Crystal record: La2Ni2SnSiN2 (P21/m)

La2Ni2SnSiN2 was modelled from LaNiSiN (P4/nmm; itself a constructed crystal) by making a 2 + 2 superlattice of Si and Sn (100) planes (on the ordered crystal's own axes).

Our DFT code relaxed the cell in r2SCAN, with our DFT code's soft PAW datasets, plane waves to 500 eV, Gaussian smearing of 0.1 eV. A copy was also relaxed with the hybrid HSE06 (our DFT code) and PBEsol (our DFT code).

Computing times, on virtual CPUs of a shared AMD EPYC server
Method | k-points | One run
r2SCAN (our DFT code) | 8×4×4 | 3.2 min on 1 CPU
PBEsol (our DFT code) | 8×4×4 | 1.8 min on 1 CPU
r2SCAN+rVV10 (our DFT code) | 8×4×4 | 99 s on 2 CPUs
r2SCAN-L (VASP) | 8×4×4 | not given
HSE06 (our DFT code) | 8×4×4 | 3.4 min on 12 CPUs
PBEsol+DMFT (w2dynamics) | 10×4×4 | not given
One run is the wall time to compute the 16-atom cell from scratch, at fixed geometry with those k-points, plus any analysis of its bands, orbitals and charges, which differs between methods. DMFT's k-points and times are for primitive cells, which can have fewer atoms, and one run covers its bands and all the iterations of its loop.

The properties listed below are for a state with no moment on Ni. HSE06 tends to make a metal's bands too wide and its moments too large, so a GGA is often nearer to measurement. The density of states is a broadened average over interpolated bands, and can be 20% or more from the value at the Fermi level itself.

Property | Method and value
Formation energy (eV/atom) | r2SCAN gives −0.975, HSE06 gives −0.910, PBEsol gives −0.946
Volume per atom (Å³) | r2SCAN gives 16.77, HSE06 gives 16.60, PBEsol gives 16.35
Density of states within 0.4 eV of E_F (states/eV per atom) | r2SCAN gives 0.41, HSE06 gives 0.31, PBEsol gives 0.43

It has no band gap in r2SCAN, and the states at the Fermi level are mainly Ni d and La d. It has none in HSE06 either. Dynamical mean-field theory (PBEsol+DMFT in w2dynamics; U = 8.9 eV and J = 0.93 eV on Ni d; a static U of 6 eV on N p; no 4f states) describes the paramagnet at 600 K. Such results depend on U and J, and some true Mott insulators stay metals. The paramagnet is a Fermi liquid. It has a mass enhancement of 1.2 and no large unscreened d moment.

At 0 K, PBEsol finds no imaginary vibration at the zone centre.

The crystal is monoclinic (P21/m). Its primitive cell in extended XYZ format, in Å:
16
Lattice="-3.9541 0 0 0 -0.2302 -7.7661 0 -8.7474 -0.2496" pbc="T T T"
N 0 -5.582 -5.985
N 0 -5.579 -1.965
N -1.977 -3.226 -0.226
N -1.977 -3.453 -3.972
Sn 0 -7.81 -5.89
Sn -1.977 -1.226 -4.067
Si 0 -7.323 -1.947
Si -1.977 -1.482 -0.244
Ni 0 -0.245 -0.198
Ni 0 -8.756 -3.545
Ni -1.977 -0.279 -6.412
Ni -1.977 -8.56 -1.993
La 0 -3.207 -5.942
La 0 -3.149 -2.125
La -1.977 -5.886 -7.833
La -1.977 -5.828 -4.016